Relaxed structures from a DFT study of Ti(NMe2)4 adsorbed on a free sheet of graphene

They can include metastable forms and reference structures, such as a clean host or a free molecule. Learned potentials proposed many of the starting structures, and made any amorphous part.

A slab (C58H24N4Ti), relaxed in r2SCAN+rVV10 with the first atom held:
87
Lattice="12.2736 0 0 -6.1368 10.6293 0 0 0 24" pbc="T T F"
C 0 0 5.001
C 2.454 0 5.024
C 4.909 0.001 5.043
C 7.364 0 5.036
C 9.819 0 5.011
C 0 1.417 5.014
C 2.455 1.417 5.028
C 4.91 1.418 5.042
C 7.364 1.417 5.042
C 9.819 1.417 5.026
C -1.227 2.126 5.027
C 1.227 2.126 5.025
C 3.682 2.126 5.037
C 6.137 2.126 5.044
C 8.592 2.126 5.04
C -1.227 3.543 5.041
C 1.228 3.543 5.034
C 3.682 3.544 5.033
C 6.137 3.544 5.038
C 8.592 3.543 5.045
C -2.455 4.252 5.048
C 0 4.252 5.041
C 2.455 4.252 5.031
C 4.91 4.253 5.031
C 7.364 4.252 5.041
C 0 5.669 5.045
C 2.455 5.67 5.025
C 4.91 5.67 5.021
C 7.364 5.67 5.037
C -3.682 6.378 5.044
C -1.227 6.378 5.05
C 1.228 6.378 5.035
C 3.683 6.378 5.015
C 6.137 6.379 5.025
C -3.683 7.795 5.035
C -1.227 7.795 5.046
C 1.228 7.795 5.032
C 3.683 7.795 5.009
C 6.137 7.795 5.016
C -4.91 8.504 5.019
C -2.455 8.504 5.039
C 0 8.504 5.042
C 2.455 8.504 5.015
C 4.91 8.504 5.005
C -4.91 9.921 5.01
C -2.455 9.921 5.035
C 0 9.921 5.043
C 2.455 9.921 5.018
C 4.91 9.921 5.002
C -2.455 5.669 5.05
H 3.835 9.121 7.495
H 0.928 0.544 7.585
H 6.131 5.005 7.589
H 3.697 5.266 7.581
H -3.744 9.224 7.576
H 2.186 9.031 8.128
H 3.064 10.576 8.143
C 3.174 9.489 8.291
C 0.469 0.191 8.52
H 11.696 0.504 8.523
C 3.759 5.847 8.513
H 2.96 6.59 8.502
C -4.187 8.947 8.544
C 6.123 5.514 8.563
H -4.109 7.86 8.64
H 7.099 5.99 8.692
N 5.052 6.48 8.657
N 6.714 9.384 8.652
H 0.983 0.716 9.342
H 6.032 4.732 9.335
H 3.557 5.144 9.338
H -3.555 9.395 9.328
Ti 5.364 8.23 9.408
N 3.724 9.165 9.586
H 8.93 0.08 10.677
H 1.911 9.175 10.662
C 2.919 9.617 10.69
N 5.973 7.888 11.186
H -5.191 9.659 11.348
H 4.981 6.048 11.359
H 3.39 9.337 11.633
C 5.626 6.706 11.944
C 6.829 8.777 11.938
H 6.522 6.136 12.236
H -4.507 8.281 12.233
H 5.095 6.967 12.871
H 6.341 9.116 12.864

A slab (C58H24N4Ti), relaxed in r2SCAN+rVV10 with the first atom held:
87
Lattice="12.2736 0 0 -6.1368 10.6293 0 0 0 24" pbc="T T F"
C 0 0 5.001
C 2.455 0 4.996
C 4.909 0 5
C 7.364 0 5.004
C 9.819 0 5.008
C 0 1.417 5
C 2.455 1.417 4.984
C 4.909 1.418 4.988
C 7.364 1.417 4.996
C 9.819 1.417 5.007
C -1.228 2.126 5.006
C 1.228 2.126 4.993
C 3.682 2.126 4.979
C 6.136 2.126 4.987
C 8.591 2.126 5.002
C -1.227 3.543 5.005
C 1.228 3.543 4.998
C 3.682 3.543 4.99
C 6.136 3.543 4.992
C 8.591 3.543 5.002
C -2.455 4.252 5.006
C 0 4.252 5
C 2.455 4.252 4.999
C 4.909 4.252 4.999
C 7.363 4.252 4.997
C -2.455 5.669 5.008
C 0 5.669 4.998
C 2.455 5.669 5.002
C 4.909 5.668 5.009
C 7.364 5.669 5.002
C -3.682 6.378 5.008
C -1.227 6.377 5.006
C 1.228 6.377 4.999
C 3.682 6.377 5.005
C 6.136 6.377 5.009
C -3.682 7.795 5.011
C -1.227 7.795 5.009
C 1.227 7.795 5.004
C 3.682 7.794 5.006
C 6.137 7.794 5.011
C -4.91 8.503 5.01
C -2.455 8.503 5.01
C 0 8.503 5.008
C 2.455 8.503 5.006
C 4.909 8.503 5.01
C -4.909 9.921 5.003
C -2.455 9.921 5.003
C 0 9.921 5.005
C 2.455 9.921 5.008
C 4.909 9.92 5.007
H 3.077 2.559 7.545
H 6.948 2.664 7.561
H 0.924 5.355 7.574
H 2.7 7.028 7.572
H 6.964 5.143 7.719
H 3.356 0.884 8.04
H 1.729 1.594 8.157
C 2.802 1.803 8.293
H 5.725 1.758 8.473
C 6.403 2.613 8.514
C 1.264 5.036 8.569
C 3.01 6.664 8.563
H 1.027 3.977 8.686
C 6.543 4.99 8.723
N 2.68 5.27 8.748
H 4.086 6.832 8.651
N 5.676 3.834 8.775
H 6.003 5.9 9.001
H 7.154 2.414 9.297
H 0.665 5.599 9.305
H 2.509 7.301 9.311
H 7.39 4.888 9.421
Ti 3.907 3.997 9.519
N 3.103 2.283 9.622
H 3.261 0.407 10.569
H 1.659 1.154 10.66
C 2.737 1.369 10.671
N 4.179 4.595 11.314
H 6.073 3.714 11.494
H 2.352 5.611 11.462
H 2.991 1.796 11.642
C 5.376 4.319 12.078
C 3.239 5.402 12.061
H 5.891 5.247 12.37
H 3.684 6.363 12.363
H 5.144 3.773 13.004
H 2.917 4.894 12.982

A slab (C58H24N4Ti), relaxed in r2SCAN+rVV10 with the first atom held:
87
Lattice="12.2736 0 0 -6.1368 10.6293 0 0 0 24" pbc="T T F"
C 0 0 5.001
C 2.455 0 5.008
C 4.909 0 5.002
C 7.364 0 4.992
C 9.819 0 4.991
C 0 1.417 4.997
C 2.455 1.417 5.01
C 4.91 1.417 5.004
C 7.365 1.417 4.986
C 9.819 1.418 4.981
C -1.227 2.126 4.986
C 1.227 2.126 5.005
C 3.682 2.126 5.009
C 6.137 2.126 4.994
C 8.592 2.126 4.976
C -1.227 3.543 4.982
C 1.227 3.543 4.998
C 3.682 3.543 5.006
C 6.137 3.543 4.991
C 8.592 3.542 4.971
C -2.454 4.251 4.971
C -0.001 4.251 4.986
C 2.454 4.251 5.001
C 4.91 4.251 5.001
C 7.364 4.251 4.976
C -2.454 5.668 4.971
C -0.001 5.668 4.98
C 2.455 5.669 4.998
C 4.91 5.669 5.001
C 7.364 5.668 4.979
C -3.682 6.377 4.976
C -1.228 6.377 4.974
C 1.227 6.377 4.99
C 3.682 6.377 5.003
C 6.137 6.377 4.996
C -3.682 7.794 4.991
C -1.227 7.794 4.983
C 1.227 7.794 4.993
C 3.682 7.795 5.002
C 6.137 7.794 5.002
C -4.909 8.503 5.001
C -2.455 8.503 4.993
C 0 8.503 4.99
C 2.455 8.503 4.998
C 4.909 8.503 5.003
C -4.909 9.92 5.006
C -2.455 9.92 5.003
C 0 9.92 4.996
C 2.455 9.921 4.994
C 4.91 9.92 4.998
H 11.073 0.762 7.534
H 8.734 4.842 7.456
H -0.323 6.941 7.546
H 8.648 1 7.556
H 1.165 5.006 7.555
H 7.088 4.721 8.093
H 7.936 6.283 8.103
C 8.067 5.199 8.252
C 11.09 1.282 8.502
C 8.719 1.564 8.497
H 7.903 2.289 8.521
C 0.722 4.736 8.525
C -0.787 6.585 8.478
H -1.837 6.884 8.468
H -0.216 1.783 8.587
N 10 2.224 8.624
H 0.819 3.653 8.639
N -0.659 5.152 8.619
H 11.046 0.508 9.285
H 8.553 0.839 9.312
H 1.341 5.206 9.306
H -0.289 7.121 9.303
Ti -1.994 3.979 9.375
N 8.625 4.888 9.548
H 6.813 4.859 10.625
H 7.658 6.414 10.635
C 7.81 5.324 10.651
N -1.393 3.648 11.157
H 9.975 1.765 11.323
H -0.365 5.467 11.326
H 8.287 5.059 11.594
C 10.581 2.453 11.914
C -0.584 4.576 11.916
H -0.775 1.927 12.219
H 0.371 4.123 12.222
H 10.026 2.69 12.834
H -1.098 4.896 12.835
